Relaxed structures: amorphous SiO2/HfO2 with an oxide layer of 75% Ra and 25% Nd

Each slab has the added oxide between SiO2 below and HfO2 above. Learned potentials melted, quenched and relaxed it. DFT then relaxed only its middle, for up to 12 steps.

A slab (Hf24Nd2O105Ra6Si24), relaxed in r2SCAN:
161
Lattice="10.5 0 0 0 10.5 0 0 0 30" pbc="T T F"
O 1.267 0.123 5.425
O 0.49 7.967 5.53
O 6.557 0.323 5.62
O 2.345 2.781 5.597
O 3.813 0.568 5.737
O 9.202 10.196 5.666
O 9.549 5.747 5.918
O 5.148 8.707 6.026
Si 0.176 9.542 5.997
Si 2.338 1.19 6.055
O 1.743 5.409 6.083
O 7.135 4.186 6.243
O 4.388 4.452 6.311
Si 0.481 6.482 6.316
O 7.004 6.656 6.339
Si 5.132 10.328 6.283
Si 2.765 4.144 6.452
Si 8.097 5.47 6.619
Si 7.849 10.387 6.551
Si 6.256 7.944 6.958
Si 5.749 4.013 7.134
O 7.51 8.94 7.221
O 1.971 1.234 7.638
O 0.181 9.492 7.612
O 5.652 2.505 7.688
O 7.8 0.941 7.812
O 5.297 0.058 7.908
O 0.517 6.892 7.89
O 2.685 3.723 8.023
O 8.501 5.274 8.194
O 5.387 7.601 8.288
Si 6.307 1.23 8.46
O 5.978 4.854 8.524
Si 0.326 8.301 8.68
Si 2.272 2.344 8.768
O 1.822 8.339 9.304
Si 7.319 5.14 9.364
O 3.341 1.518 9.804
O 1.128 2.984 9.765
O 9.711 8.608 9.795
Si 5.523 7.408 9.863
O 6.567 1.603 9.98
O 6.812 6.442 10.228
O 4.024 7.046 10.384
O 5.904 8.845 10.425
O 7.609 3.981 10.454
Si 2.732 8.033 10.577
O 3.286 9.493 10.947
Si 3.689 0.531 11.081
Si 6.694 2.765 11.13
Si 1.295 3.966 11.073
O 2.844 4.455 11.242
O 0.341 5.289 11.193
O 5.182 3.3 11.418
Si 9.459 9.101 11.357
O 7.975 9.831 11.464
O 5.236 0.413 11.74
Si 6.371 9.653 11.711
O 1.79 7.451 11.761
O 10.39 10.188 12.045
O 9.628 7.584 12.078
O 0.927 2.966 12.313
Si 4.099 4.176 12.274
Si 0.462 6.577 12.255
O 2.833 1 12.358
O 7.388 2.315 12.489
O 4.815 5.282 13.141
O 6.261 8.948 13.132
Si 2.045 2.169 13.184
O 3.342 3.176 13.399
Ra 7.633 5.443 13.627
Nd 9.167 1.289 13.736
O 0.604 6.233 13.783
Ra 1.302 9.223 14.164
Nd 5.069 1.191 14.355
O 1.348 1.457 14.403
O 9.289 3.523 14.645
O 9.136 9.542 14.764
Hf 7.272 9.057 14.9
O 7.188 0.791 15.031
O 4.295 9.734 15.037
Ra 3.11 5.368 15.497
O 7.396 7.204 15.602
O 3.927 2.342 15.851
O 9.793 1.496 16.114
Si 10.004 3.145 16.052
O 1.099 3.507 16.193
O 2.049 7.734 16.281
Hf 3.555 8.909 16.677
Hf 2.277 1.895 16.797
O 4.717 7.195 16.778
O 6.825 9.533 16.829
O 2.196 10.431 16.882
Ra 9.932 6.609 17.045
Hf 8.4 0.387 17.119
O 9.339 3.846 17.338
Hf 6.322 7.742 17.74
O 7.538 6.318 18.156
O 9.268 9.432 18.194
O 7.954 1.735 18.381
O 3.036 2.396 18.527
O 4.177 9.176 18.652
O 0.417 1.671 18.965
O 2.033 5.746 19.153
Hf 9.384 3.094 19.263
O 9.38 5.246 19.416
O 6.681 9.152 19.419
Ra 1.466 9.418 19.373
O 5.494 4.541 19.507
O 5.489 6.968 19.664
Ra 5.696 1.963 19.938
Hf 7.272 5.541 19.998
Hf 3.843 5.56 20.044
Hf 8.611 9.008 20.092
Hf 1.913 2.261 20.195
O 10.362 7.63 20.175
Hf 4.94 8.727 20.406
O 0.423 3.671 20.54
Hf 0.49 5.751 20.46
O 7.933 3.675 20.639
O 8.498 0.274 20.813
O 3.002 0.538 20.759
O 3.136 3.837 20.813
O 3.329 7.439 20.806
O 7.921 7.248 20.853
O 1.562 2.079 22.384
O 6.808 2.085 22.39
O 1.554 5.583 22.388
O 6.806 5.579 22.375
O 1.555 9.073 22.39
O 6.809 9.074 22.383
O 4.086 2.077 22.583
O 9.335 2.081 22.578
O 4.08 5.578 22.576
O 9.333 5.581 22.587
O 4.083 9.077 22.578
O 9.334 9.082 22.591
Hf 2.971 0.327 22.869
Hf 8.222 0.331 22.874
Hf 2.97 3.828 22.867
Hf 8.219 3.831 22.868
Hf 2.965 7.328 22.872
Hf 8.221 7.33 22.868
Hf 0.306 2.081 23.967
Hf 5.554 2.078 23.973
Hf 0.304 5.58 23.975
Hf 5.556 5.578 23.96
Hf 0.306 9.079 23.977
Hf 5.554 9.075 23.965
O 1.599 0.33 24.34
O 6.848 0.327 24.341
O 1.599 3.831 24.34
O 6.848 3.835 24.34
O 1.598 7.33 24.35
O 6.847 7.325 24.336
O 4.408 0.326 24.396
O 9.659 0.337 24.402
O 4.408 3.829 24.393
O 9.657 3.829 24.397
O 4.407 7.328 24.392
O 9.656 7.331 24.402

A slab (Hf24Nd2O105Ra6Si24), relaxed in r2SCAN:
161
Lattice="10.5 0 0 0 10.5 0 0 0 30" pbc="T T F"
O 7.506 3.908 5.15
O 5.923 6.235 5.34
O 10.264 2.8 5.427
Si 8.931 3.667 5.936
Si 6.281 4.722 5.911
O 4.933 3.802 5.983
O 3.517 6.931 5.968
O 5.306 8.948 5.981
O 1.143 0.468 6.057
O 2.437 2.69 6.064
O 9.44 5.187 6.246
Si 5.055 7.336 6.205
O 4.754 1.205 6.275
Si 0.943 2.064 6.343
O 1.452 8.335 6.463
Si 3.985 2.627 6.612
O 1.377 5.684 6.788
Si 4.836 10.209 6.94
Si 2.263 7.018 6.972
Si 1.723 9.815 7.042
O 8.547 2.899 7.319
O 6.855 5.044 7.4
O 3.308 9.922 7.367
Si 10.419 5.594 7.467
O 5.298 7.05 7.792
O 0.447 2.175 7.912
O 3.798 2.827 8.216
O 10.167 6.987 8.244
O 5.816 10.239 8.246
Si 6.586 6.3 8.385
O 7.691 7.498 8.45
Si 9.658 3 8.497
O 1.031 9.946 8.464
O 10.247 4.505 8.649
O 2.628 7.058 8.552
Si 9.073 7.691 9.222
O 6.145 2.862 9.524
O 9.419 9.218 9.522
Si 4.553 2.486 9.653
O 8.868 2.614 9.849
Si 0.469 9.544 9.889
Si 5.899 10.324 9.85
O 6.321 6.077 9.97
O 4.622 0.873 10.157
Si 2.335 7.009 10.168
O 7.203 0.621 10.398
O 1.133 8.142 10.41
Si 7.362 2.256 10.455
O 1.937 5.449 10.467
O 6.16 8.818 10.508
O 3.777 3.419 10.706
O 8.555 7.163 10.695
O 0.456 0.274 10.922
O 1.244 2.855 10.904
Si 6.869 7.36 10.861
O 3.553 7.462 11.153
Si 2.362 4.056 11.277
Si 0.93 1.549 11.823
O 7.3 2.76 11.947
Ra 8.919 4.722 12.389
O 6.771 6.966 12.383
O 2.185 0.998 12.646
O 2.339 4.29 12.823
Si 3.427 7.885 12.774
O 10.257 1.962 12.871
O 3.881 9.499 12.878
O 1.96 7.617 13.268
Si 3.102 0.194 13.698
O 4.549 7.085 13.683
Ra 6.711 0.661 13.756
Si 6.187 7.094 13.935
O 4.086 1.227 14.459
Si 10.005 2.137 14.51
O 6.767 8.465 14.535
O 8.928 3.371 14.624
O 6.683 5.714 14.596
Ra 0.151 8.582 14.677
O 2.342 10.055 14.998
O 9.392 0.753 15.123
Ra 3.213 4.293 15.169
O 0.808 2.541 15.402
O 9.287 6.456 16.209
O 5.716 0.458 16.315
Nd 7.815 4.682 16.305
Hf 3.618 0.355 16.49
O 1.848 6.605 16.533
O 5.635 3.909 16.984
Ra 7.66 9.009 17.028
O 7.938 2.434 17.206
O 4.972 6.438 17.304
Nd 10.215 2.03 17.41
O 3.854 1.993 17.481
O 10.326 8.492 17.452
Hf 6.03 1.981 17.572
Hf 0.108 6.478 17.635
Hf 3.311 7.264 17.736
O 4.12 9.224 17.732
O 1.823 0.22 17.773
O 10.062 4.429 18.079
Hf 5.181 4.872 18.694
O 3.128 5.322 18.715
O 9.675 0.155 18.771
O 7.023 5.621 18.79
O 6.366 0.441 18.94
Hf 0.841 9.473 18.869
O 1.627 7.518 19.129
O 5.633 2.918 19.502
O 9.529 6.546 19.49
O 6.828 8.33 19.634
Hf 5.148 9.303 19.564
O 0.353 2.525 19.78
O 4.04 7.673 19.878
Hf 9.857 4.301 20.103
Ra 2.935 2.285 20.23
Hf 7.749 6.673 20.24
O 8.385 2.54 20.364
Hf 2.799 6.2 20.549
Hf 9.755 0.989 20.601
Hf 6.66 1.519 20.647
O 0.944 10.293 20.823
O 1.124 4.991 20.94
O 4.428 5.066 20.904
O 4.782 0.109 20.994
O 8.037 0.034 21.096
O 8.201 4.95 21.111
O 2.867 1.165 22.683
O 6.368 1.169 22.683
O 9.868 1.165 22.684
O 2.866 6.413 22.667
O 6.363 6.417 22.667
O 9.87 6.413 22.671
O 2.867 3.883 22.868
O 6.368 3.888 22.87
O 9.871 3.884 22.866
O 2.866 9.138 22.875
O 6.368 9.142 22.878
O 9.866 9.138 22.874
Hf 1.119 5 23.149
Hf 4.617 5 23.149
Hf 8.12 5 23.147
Hf 1.117 10.252 23.166
Hf 4.617 10.252 23.165
Hf 8.118 10.254 23.168
Hf 2.868 2.415 24.266
Hf 6.369 2.418 24.265
Hf 9.87 2.418 24.265
Hf 2.866 7.659 24.256
Hf 6.366 7.66 24.256
Hf 9.867 7.662 24.258
O 1.12 1.119 24.642
O 4.618 1.118 24.641
O 8.118 1.12 24.642
O 1.12 6.364 24.626
O 4.615 6.363 24.624
O 8.115 6.365 24.62
O 1.117 3.562 24.684
O 4.616 3.561 24.682
O 8.121 3.563 24.68
O 1.115 8.806 24.688
O 4.615 8.804 24.686
O 8.118 8.806 24.689

A slab (Hf24Nd2O105Ra6Si24), relaxed in r2SCAN:
161
Lattice="10.5 0 0 0 10.5 0 0 0 30" pbc="T T F"
O 0.204 5.249 5.356
O 2.096 7.242 5.49
O 9.776 2.42 5.611
O 10 7.893 5.712
O 7.37 8.236 5.695
O 7.091 1.838 5.757
O 4.869 7.239 5.826
O 8.949 10.359 5.821
Si 0.604 6.722 5.977
Si 8.625 1.405 6.243
Si 10.411 3.842 6.193
Si 3.409 7.758 6.335
Si 8.78 8.806 6.293
O 4.255 3.054 6.362
O 3.461 9.398 6.359
Si 6.324 7.329 6.547
Si 5.748 2.313 6.644
O 7.015 5.874 6.737
O 1.421 3.504 6.776
O 9.135 4.276 7.106
O 5.224 0.851 7.166
Si 2.862 2.906 7.283
Si 3.783 0.12 7.39
O 2.651 1.291 7.352
O 6.499 3.457 7.516
Si 7.624 4.631 7.561
O 0.657 6.54 7.594
O 3.221 7.095 7.813
O 8.755 1.414 7.886
O 8.639 8.682 7.942
O 6.136 8.044 8.011
Si 1.826 6.92 8.636
O 3.176 3.6 8.742
Si 7.291 8.768 8.901
O 3.758 9.966 8.851
O 7.843 4.937 9.124
O 7.026 10.352 9.149
Si 8.038 1.07 9.273
O 7.153 2.34 9.696
O 2.012 5.691 9.681
O 1.545 8.111 9.654
Si 3.103 4.567 10.018
Si 7.677 3.761 10.264
O 4.572 5.194 10.27
O 7.766 8.289 10.344
Si 3.557 0.067 10.386
O 9.139 0.849 10.417
O 3.331 1.649 10.538
O 0.754 2.15 10.888
O 9.127 3.543 10.919
O 2.222 9.954 11.105
Si 2.096 8.33 11.181
O 6.769 6.306 11.339
Si 9.718 2.072 11.366
O 2.583 3.897 11.424
O 6.549 3.889 11.448
O 4.78 10.196 11.409
Si 5.622 5.225 11.496
Si 2.208 2.288 11.557
O 3.657 7.88 11.576
Si 7.444 7.683 11.806
O 1.133 7.794 12.311
Si 4.646 8.902 12.428
O 6.193 8.439 12.572
O 9.291 1.721 12.842
O 8.62 7.688 12.848
O 4.917 5.344 12.897
O 2.107 1.63 12.996
Ra 10.316 9.908 13.486
Ra 6.598 1.797 13.629
Nd 1.115 5.819 13.609
O 4.19 9.204 13.939
O 3.799 3.272 14.153
Si 4.29 4.786 14.292
O 3.095 5.848 14.605
O 0.909 3.887 14.656
Hf 2.043 2.255 14.959
Ra 7.237 7.81 15.295
O 7.822 0.048 15.368
O 1.992 0.111 15.392
O 5.468 4.935 15.401
O 0.186 6.407 15.65
O 8.155 3.028 15.761
Hf 3.577 9.033 15.916
O 0.242 1.907 16.104
O 10.123 8.95 16.21
O 5.975 2.094 16.289
Nd 9.966 4.205 16.561
O 3.038 2.61 16.67
Si 0.416 7.625 16.708
O 4.856 7.774 16.66
O 2.005 8.027 16.674
Hf 6.726 4.107 16.77
O 7.871 5.694 16.847
Hf 0.582 0.168 16.929
Hf 7.864 1.234 16.878
Ra 3.165 5.489 17.331
O 3.994 10.355 17.277
Hf 4.503 1.72 17.6
O 9.385 0.558 18.08
O 5.26 3.878 18.208
O 0.05 7.189 18.225
O 6.565 0.547 18.341
O 0.867 4.032 18.328
O 7.97 3.331 18.388
O 1.361 0.089 18.69
Ra 6.73 7.111 19.187
O 3.962 1.853 19.536
O 3.229 4.589 19.946
O 8.802 9.257 20.015
Hf 7.304 0.225 20.144
Hf 10.35 0.245 20.052
Hf 1.458 3.803 20.102
O 8.841 5.613 20.124
Ra 3.473 9.746 20.107
Hf 4.862 3.53 20.191
Hf 10.172 7.155 20.223
Hf 8.104 3.661 20.329
O 8.844 1.669 20.453
O 6.358 4.913 20.605
O 1.025 1.917 20.729
O 6.4 2.144 20.735
O 0.907 5.642 20.738
O 0.826 8.901 20.724
O 6.138 9.204 20.7
O 4.807 0.203 22.359
O 10.059 0.204 22.358
O 4.807 3.704 22.361
O 10.058 3.703 22.356
O 4.808 7.202 22.357
O 10.057 7.209 22.357
O 2.085 7.209 22.55
O 2.086 0.208 22.552
O 7.336 0.201 22.558
O 2.086 3.707 22.554
O 7.334 3.7 22.554
O 7.335 7.205 22.556
Hf 0.972 1.957 22.841
Hf 6.22 1.95 22.844
Hf 0.972 5.458 22.838
Hf 6.221 5.452 22.843
Hf 0.969 8.958 22.839
Hf 6.221 8.953 22.844
Hf 3.555 0.204 23.944
Hf 8.809 0.202 23.946
Hf 3.557 3.705 23.946
Hf 8.808 3.702 23.941
Hf 3.555 7.206 23.941
Hf 8.808 7.205 23.944
O 4.852 1.953 24.318
O 10.103 1.956 24.314
O 4.854 5.457 24.317
O 10.104 5.457 24.311
O 4.846 8.953 24.311
O 10.099 8.958 24.313
O 2.41 1.957 24.37
O 7.661 1.954 24.371
O 2.412 5.458 24.365
O 7.663 5.452 24.366
O 2.405 8.957 24.369
O 7.657 8.954 24.377

A slab (Hf24Nd2O105Ra6Si24), relaxed in r2SCAN:
161
Lattice="10.5 0 0 0 10.5 0 0 0 30" pbc="T T F"
O 7.592 0.254 5.37
O 5.003 0.852 5.36
O 8.409 8.034 5.375
O 2.281 0.068 5.646
O 10.147 10.115 5.595
O 7.334 5.437 5.747
O 4.732 4.597 5.809
O 6.743 2.852 5.915
Si 8.635 9.6 5.897
Si 6.46 1.243 6.03
O 3.147 2.494 6.113
O 2.041 4.934 6.083
Si 3.574 0.929 6.158
O 9.927 5.965 6.18
Si 8.407 6.592 6.205
Si 6.264 4.363 6.365
Si 3.355 4.049 6.498
Si 0.918 10.482 6.544
Si 0.693 5.272 6.951
O 0.814 1.424 7.266
O 8.428 9.501 7.506
O 3.861 0.274 7.634
O 6.341 0.931 7.622
O 0.218 3.897 7.616
O 7.872 6.981 7.697
O 0.94 9.397 7.748
O 5.873 8.886 7.813
O 6.105 4.55 7.997
O 3.555 4.084 8.124
O 1.153 6.205 8.178
Si 7.405 8.448 8.202
Si 5.293 10.36 8.275
Si 0.314 2.493 8.357
O 9.287 2.164 8.75
Si 4.897 4.13 9.037
Si 1.223 9.401 9.35
O 1.448 2.728 9.475
Si 1.413 6.59 9.693
O 2.059 8.07 9.695
O 7.275 8.455 9.776
O 1.92 0.226 9.942
O 5.061 10.345 9.868
O 5.289 2.849 9.952
O 4.857 5.381 10.104
O 10.384 9.264 10.232
Si 8.958 1.703 10.331
O 2.394 5.62 10.508
O 0.033 6.437 10.523
O 7.874 6.251 10.643
Si 1.538 1.629 10.663
O 8.466 0.23 10.839
O 7.809 2.696 10.834
O 10.413 1.751 11.133
Si 7.126 7.726 11.239
Si 6.232 2.664 11.296
Si 3.837 5.821 11.273
Si 9.218 6.496 11.444
Si 9.484 9.634 11.524
Si 5.335 10.243 11.451
O 3.931 7.375 11.722
O 8.751 8.139 11.797
O 5.875 1.191 11.934
O 2.422 2.019 11.886
O 6.429 9.154 11.889
O 4.04 9.847 12.4
O 6.063 3.691 12.475
O 6.457 6.813 12.452
Ra 1.021 4.291 12.567
O 3.709 4.939 12.6
O 9.519 5.939 12.891
Si 3.748 8.323 13.038
O 10.054 9.881 12.989
O 2.333 8.319 13.778
Ra 1.883 0.591 13.957
Si 6.35 7.137 14.037
Hf 4.956 4.219 14.093
O 4.931 8.025 14.178
Nd 9.999 7.626 14.609
O 7.629 7.916 14.621
Ra 7.156 0.184 14.685
O 0.616 2.833 14.683
O 6.113 5.695 14.764
O 5.551 2.535 15.018
O 3.369 4.308 15.297
O 0.707 5.702 15.303
Hf 1.501 3.993 15.902
O 2.783 1.69 16.278
Ra 7.963 3.958 16.279
O 9.011 0.948 16.458
Ra 2.592 7.643 16.62
O 10.415 8.288 16.695
Hf 4.635 2.294 16.893
O 5.516 4.088 17.32
O 6.095 0.983 17.375
Nd 0.767 1.003 17.461
O 0.556 3.44 17.573
O 7.779 8.968 18.045
Hf 8.108 0.391 18.162
O 2.378 9.786 18.285
O 8.425 5.689 18.426
O 3.034 6.032 18.549
O 8.654 2.76 18.642
O 3.637 2.929 18.626
O 0.366 6.269 18.724
Hf 9.633 8.1 18.665
O 9.937 10.121 18.848
Hf 10.067 4.445 19.026
Hf 4.63 4.882 18.971
O 5.722 6.602 19.32
O 1.082 1.361 19.715
Ra 5.514 9.312 19.851
O 7.388 0.835 20.075
O 6.17 4.169 20.12
Hf 7.418 6.053 20.123
O 0.719 8.181 20.138
Hf 1.816 9.876 20.138
Hf 2.468 2.692 20.245
Hf 1.902 6.409 20.179
Hf 7.485 2.783 20.254
O 1.064 4.315 20.294
O 8.497 7.685 20.486
O 3.397 0.844 20.733
O 8.754 4.386 20.732
O 3.527 4.516 20.727
O 3.222 7.999 20.684
O 2.153 2.652 22.337
O 7.401 2.655 22.348
O 2.15 6.156 22.341
O 2.148 9.647 22.337
O 7.397 6.158 22.354
O 7.396 9.651 22.35
O 4.681 2.651 22.538
O 9.928 2.653 22.542
O 4.68 6.152 22.535
O 9.926 6.153 22.542
O 4.677 9.649 22.544
O 9.924 9.649 22.546
Hf 3.568 0.9 22.82
Hf 8.816 0.901 22.832
Hf 3.566 4.401 22.82
Hf 8.814 4.402 22.835
Hf 3.563 7.899 22.823
Hf 8.81 7.901 22.837
Hf 0.906 2.649 23.926
Hf 6.151 2.65 23.932
Hf 0.901 6.15 23.928
Hf 6.145 6.15 23.935
Hf 0.904 9.647 23.927
Hf 6.149 9.649 23.935
O 2.199 0.898 24.291
O 7.446 0.903 24.303
O 2.199 4.397 24.294
O 7.446 4.398 24.309
O 2.199 7.903 24.301
O 7.446 7.905 24.315
O 5.004 0.902 24.354
O 10.259 0.901 24.355
O 5.003 4.403 24.352
O 10.258 4.403 24.356
O 5.002 7.897 24.354
O 10.257 7.898 24.359

A slab (Hf24Nd2O105Ra6Si24), relaxed in r2SCAN:
161
Lattice="10.5 0 0 0 10.5 0 0 0 30" pbc="T T F"
O 1.678 7.81 5.221
O 2.26 10.498 5.453
O 1.025 2.388 5.663
O 1.518 5.007 5.718
O 9.948 6.637 5.686
O 4.038 8.484 5.873
O 7.526 5.428 5.992
Si 1.042 6.544 6.002
Si 2.509 8.99 5.979
Si 2.102 1.363 6.329
O 3.497 2.172 6.318
O 5.747 3.474 6.393
Si 0.705 3.779 6.438
O 9.637 4.157 6.411
O 5.216 6.1 6.353
O 5.687 0.768 6.479
Si 9.001 5.64 6.54
Si 6.244 4.941 6.839
Si 4.978 2.168 6.933
Si 4.938 7.596 6.881
O 6.199 8.6 7.153
O 2.074 9.091 7.531
O 1.365 6.654 7.601
Si 6.011 10.142 7.62
O 1.629 1.094 7.877
O 0.963 3.523 8.04
O 8.922 6.267 8.032
O 4.189 7.248 8.249
O 7.383 0.137 8.288
O 9.574 1.588 8.337
O 6.573 4.87 8.446
Si 1.471 7.997 8.527
O 4.911 2.234 8.576
O 4.709 10.22 8.645
Si 0.591 2.062 8.68
O 10.448 8.305 8.954
O 7.417 2.538 9.13
Si 8.236 1.189 9.156
Si 9.406 7.106 9.297
Si 4.5 1.015 9.646
Si 6.975 3.928 9.687
Si 3.899 7.368 9.837
O 2.338 7.88 9.893
O 10.3 6.121 10.248
O 8.075 7.497 10.169
O 0.692 2.263 10.292
O 3.967 5.853 10.38
O 3.171 0.945 10.459
O 8.296 4.438 10.513
O 8.669 0.621 10.593
O 5.778 0.999 10.709
O 5.715 3.806 10.686
O 4.735 8.319 10.846
Si 9.496 5.181 11.265
Si 4.953 5.051 11.364
Si 7.47 7.058 11.617
O 6.224 6.025 11.682
Si 0.613 2.726 11.833
O 0.062 4.265 12.039
Si 8.828 0.643 12.211
Ra 1.883 9.888 12.203
Si 5.759 0.966 12.312
O 8.731 6.217 12.33
O 6.893 8.318 12.415
Si 5.236 8.493 12.432
O 2.067 2.587 12.536
O 4.011 4.496 12.543
O 9.965 1.838 12.562
O 7.329 1.074 12.811
O 9.479 9.849 12.827
O 5.079 10.072 12.827
O 4.783 2.067 13.02
Si 3.504 3.082 13.248
O 4.43 7.616 13.451
O 1.879 9.18 14.693
O 3.241 3.368 14.765
Nd 8.697 5.703 14.797
Ra 2.551 6.093 14.854
O 7.768 3.892 15.4
Ra 9.204 9.51 15.52
O 7.763 7.451 15.631
O 0.103 5.337 15.925
Ra 5.586 2.799 16.172
Ra 5.505 8.265 16.221
Ra 9.844 2.71 16.404
Hf 2.211 9.518 16.57
O 4.329 5.902 16.729
O 3.854 0.123 16.985
O 0.662 0.193 16.961
O 7.791 0.864 16.963
O 1.873 7.627 17.143
Nd 0.543 5.978 18.116
O 9.075 4.472 18.604
Hf 4.319 5.684 18.637
O 6.006 7.032 18.645
O 9.042 7.129 18.584
O 5.671 1.729 18.658
O 5.941 4.422 18.681
O 2.517 4.653 18.666
O 5.834 9.704 18.739
O 2.327 9.653 18.831
O 9.256 9.804 18.799
Hf 7.459 0.512 18.862
Hf 0.566 0.363 18.974
Hf 4.021 0.527 19.052
O 2.143 1.723 19.097
O 9.909 1.938 19.051
Hf 7.586 5.849 19.135
O 3.885 7.257 19.943
O 0.646 7.314 20.145
Hf 2.491 3.375 20.242
Hf 9.276 8.362 20.223
O 7.605 2.028 20.264
Hf 5.823 3.086 20.259
Hf 9.247 3.34 20.257
Hf 5.842 8.377 20.254
Hf 2.293 8.37 20.357
O 4.106 2.022 20.539
O 0.606 4.159 20.702
O 4.183 4.545 20.704
O 7.57 7.197 20.652
O 4.121 9.731 20.735
O 7.525 9.716 20.706
O 7.56 4.541 20.766
O 0.564 9.83 20.768
O 2.338 3.325 22.406
O 5.841 3.325 22.407
O 9.341 3.326 22.409
O 2.34 8.575 22.394
O 5.838 8.577 22.395
O 9.341 8.58 22.393
O 2.339 0.601 22.589
O 5.84 0.602 22.593
O 9.34 0.606 22.591
O 2.34 5.849 22.6
O 5.841 5.849 22.599
O 9.341 5.852 22.589
Hf 0.589 4.734 22.89
Hf 4.09 4.735 22.891
Hf 7.591 4.734 22.891
Hf 0.589 9.986 22.877
Hf 4.088 9.985 22.875
Hf 7.59 9.988 22.876
Hf 2.34 2.067 23.985
Hf 5.84 2.067 23.987
Hf 9.34 2.068 23.989
Hf 2.34 7.323 23.982
Hf 5.841 7.324 23.981
Hf 9.341 7.322 23.976
O 0.589 8.613 24.347
O 4.088 8.614 24.348
O 7.586 8.613 24.345
O 0.59 0.918 24.407
O 4.088 0.918 24.405
O 7.59 0.918 24.409
O 0.591 3.36 24.361
O 4.088 3.36 24.36
O 7.589 3.36 24.363
O 0.585 6.173 24.411
O 4.09 6.173 24.414
O 7.594 6.174 24.411

A slab (Hf24Nd2O105Ra6Si24), relaxed in r2SCAN:
161
Lattice="10.5 0 0 0 10.5 0 0 0 30" pbc="T T F"
O 0.426 2.668 5.206
O 3.056 2.138 5.328
O 5.72 2.302 5.271
O 8.345 2.953 5.359
O 6.562 4.777 5.837
Si 6.883 3.196 5.966
Si 4.426 1.811 6.119
Si 9.728 3.36 6.066
Si 1.737 2.535 6.162
O 10.031 4.957 6.192
O 4.343 6.039 6.161
O 3.531 8.483 6.239
O 1.696 6.511 6.34
O 4.562 0.267 6.495
Si 3.181 6.99 6.741
O 1.871 3.975 6.93
Si 5.746 5.693 6.886
Si 0.891 5.282 7.032
O 1.403 1.349 7.238
O 6.633 6.939 7.374
Si 4.098 9.515 7.362
O 4.299 2.592 7.542
O 6.863 2.815 7.561
O 9.836 2.84 7.621
O 9.449 0.381 8.096
Si 0.095 1.511 8.193
O 5.412 4.876 8.247
O 5.341 8.984 8.251
Si 5.512 3.273 8.361
O 3.284 7.019 8.376
O 7.892 8.933 8.423
O 2.936 9.624 8.514
O 0.522 5.616 8.57
Si 6.588 8.017 8.578
Si 8.41 10.285 9.176
O 1.103 8.075 9.346
Si 2.69 8.271 9.326
O 7.438 0.998 9.658
O 0.489 1.635 9.75
Si 0.51 6.642 9.81
O 5.547 2.775 9.891
O 6.341 7.364 10.036
O 9.444 6.959 10.108
O 8.95 9.659 10.557
Si 6.667 1.891 10.801
O 3.356 8.27 10.804
Ra 3.661 4.858 10.932
O 1.313 5.936 10.969
Si 1.345 1.389 11.194
Si 9.161 8.181 11.159
O 1.895 10.343 11.194
O 2.324 2.649 11.258
O 7.463 2.997 11.647
Ra 10.1 3.953 11.614
Si 6.419 7.356 11.7
O 5.899 0.84 11.754
O 10.451 8.41 12.041
Si 2.786 9.268 12.013
O 7.979 7.596 12.052
O 5.848 5.962 12.256
O 5.763 8.709 12.291
O 0.255 1.482 12.39
O 3.828 10.184 12.831
Si 5.444 10.205 12.823
O 2.158 8.26 13.134
Si 0.564 7.99 13.458
Nd 6.999 4.3 13.656
O 0.183 6.446 13.789
O 9.306 4.213 14.157
O 6.015 10.478 14.294
O 7.956 6.281 14.434
Nd 10.291 0.768 14.551
O 0.098 8.98 14.613
Si 9.472 5.767 14.743
O 8.199 1.322 14.902
O 5.99 2.634 14.896
Si 6.633 1.16 15.315
O 1.126 2.106 15.903
O 9.848 5.971 16.276
Ra 4.037 3.274 16.749
Ra 7.402 7.71 16.682
Ra 1.654 7.859 16.747
O 6.421 0.739 16.851
Ra 8.815 3.329 16.929
O 10.335 0.231 17.092
O 2.639 0.32 17.207
Si 1.225 1.11 17.179
O 6.613 5.199 17.273
O 2.916 5.634 17.283
O 1.111 1.723 18.703
O 4.676 1.595 18.935
O 8.225 1.575 18.945
O 8.162 9.53 18.939
O 4.793 6.804 19.004
O 8.287 6.812 19.001
O 1.06 6.889 19.043
O 4.737 9.553 19.015
O 4.63 4.257 19.119
O 1.087 4.369 19.129
Hf 6.433 0.416 19.16
O 8.34 4.296 19.237
Hf 6.415 5.504 19.242
Hf 2.96 5.625 19.236
O 1.22 9.617 19.16
Hf 3.073 0.264 19.314
Hf 9.861 0.272 19.294
Hf 9.957 5.666 19.597
Hf 4.668 2.916 20.611
Hf 8.195 2.878 20.64
Hf 1.198 2.995 20.585
Hf 1.218 8.219 20.628
Hf 4.766 8.16 20.554
Hf 8.153 8.205 20.58
O 2.868 1.774 20.681
O 6.438 1.756 20.709
O 10.005 1.776 20.709
O 2.954 7.106 20.713
O 6.498 7.037 20.804
O 6.479 9.608 20.947
O 2.921 4.298 21.038
O 6.433 4.259 21.008
O 9.935 7.075 20.991
O 3.004 9.587 21.028
O 9.877 9.596 20.985
O 9.98 4.312 21.134
O 1.197 3.178 22.719
O 4.699 3.178 22.716
O 8.207 3.175 22.72
O 1.197 8.429 22.709
O 4.698 8.43 22.709
O 8.202 8.425 22.711
O 1.197 0.456 22.903
O 4.701 0.456 22.905
O 8.2 0.453 22.9
O 1.195 5.703 22.911
O 4.697 5.702 22.912
O 8.2 5.702 22.912
Hf 2.945 4.588 23.202
Hf 6.448 4.59 23.203
Hf 9.947 4.585 23.206
Hf 2.947 9.841 23.189
Hf 6.449 9.839 23.193
Hf 9.948 9.835 23.189
Hf 1.197 1.921 24.299
Hf 4.7 1.924 24.298
Hf 8.201 1.918 24.298
Hf 1.196 7.177 24.295
Hf 4.695 7.178 24.295
Hf 8.198 7.175 24.298
O 2.948 0.774 24.718
O 6.452 0.774 24.721
O 9.946 0.769 24.719
O 2.949 3.215 24.673
O 6.447 3.216 24.673
O 9.949 3.212 24.681
O 2.945 6.028 24.726
O 6.447 6.03 24.725
O 9.945 6.026 24.728
O 2.944 8.469 24.661
O 6.444 8.47 24.667
O 9.948 8.467 24.667
